Relaxed crystal structures

Ba4CaMg3 (Pmmm), relaxed in r2SCAN:
{"group": "Pmmm", "cell": {"a": 4.5, "b": 6.297, "c": 12.621}, "sites": [["Ba", "1a", 0, 0, 0], ["Ba", "1c", 0, 0, 0.5], ["Ba", "2r", 0, 0.5, 0.2653], ["Ca", "1f", 0.5, 0.5, 0], ["Mg", "1h", 0.5, 0.5, 0.5], ["Mg", "2s", 0.5, 0, 0.2405]]}

Ba3MgSn3 (C2/m), relaxed in r2SCAN:
{"group": "C2/m", "cell": {"a": 12.547, "b": 5.281, "c": 16.694, "beta": 111.43}, "sites": [["Ba", "4i", 0.0283, 0, 0.3798], ["Ba", "4i", 0.095, 0, 0.9217], ["Ba", "4i", 0.2452, 0, 0.2251], ["Mg", "4i", 0.2598, 0, 0.5936], ["Sn", "4i", 0.3709, 0, 0.4594], ["Sn", "4i", 0.3896, 0, 0.9238], ["Sn", "4i", 0.4511, 0, 0.7661]]}

BaMg5Sn2 (Immm), relaxed in r2SCAN:
{"group": "Immm", "cell": {"a": 4.609, "b": 8.44, "c": 11.249}, "sites": [["Ba", "2a", 0, 0, 0], ["Mg", "2d", 0.5, 0, 0.5], ["Mg", "8l", 0, 0.181, 0.3566], ["Sn", "4j", 0.5, 0, 0.2454]]}

BaMg5Sn2 (P4/mmm), relaxed in r2SCAN:
{"group": "P4/mmm", "cell": {"a": 4.904, "c": 9.498}, "sites": [["Ba", "1a", 0, 0, 0], ["Sn", "2h", 0.5, 0.5, 0.1515], ["Mg", "4i", 0, 0.5, 0.3204], ["Mg", "1b", 0, 0, 0.5]]}

BaMg5In2 (Immm), relaxed in r2SCAN:
{"group": "Immm", "cell": {"a": 4.647, "b": 8.487, "c": 11.217}, "sites": [["Ba", "2a", 0, 0, 0], ["Mg", "2d", 0.5, 0, 0.5], ["Mg", "8l", 0, 0.1808, 0.3506], ["In", "4j", 0.5, 0, 0.2453]]}

BaCa6Mg6 (Immm), relaxed in r2SCAN:
{"group": "Immm", "cell": {"a": 6.589, "b": 11.553, "c": 11.695}, "sites": [["Ba", "2a", 0, 0, 0], ["Ca", "4g", 0, 0.3489, 0], ["Ca", "4h", 0, 0.3126, 0.5], ["Ca", "4i", 0, 0, 0.3418], ["Mg", "4j", 0.5, 0, 0.2333], ["Mg", "8k", 0.25, 0.25, 0.25]]}

BaCa6Mg6 (R3m), relaxed in r2SCAN:
{"group": "R3m", "cell": {"a": 6.538, "c": 35.484}, "sites": [["Ba", "3a", 0, 0, 0.345], ["Ca", "3a", 0, 0, -0.0051], ["Ca", "3a", 0, 0, 0.6483], ["Ca", "3a", 0, 0, 0.1619], ["Ca", "3a", 0, 0, 0.8294], ["Ca", "3a", 0, 0, 0.4486], ["Ca", "3a", 0, 0, 0.5486], ["Mg", "9b", 0.8351, 0.1649, 0.2493], ["Mg", "9b", 0.164, 0.836, 0.7412]]}

Ba3MgSn3 (Cmcm), relaxed in r2SCAN:
{"group": "Cmcm", "cell": {"a": 4.996, "b": 12.794, "c": 16.412}, "sites": [["Ba", "8f", 0, 0.2849, 0.1033], ["Ba", "4c", 0, 0.0014, 0.25], ["Mg", "4a", 0, 0, 0], ["Sn", "8f", 0, 0.5765, 0.0973], ["Sn", "4c", 0, 0.7082, 0.25]]}
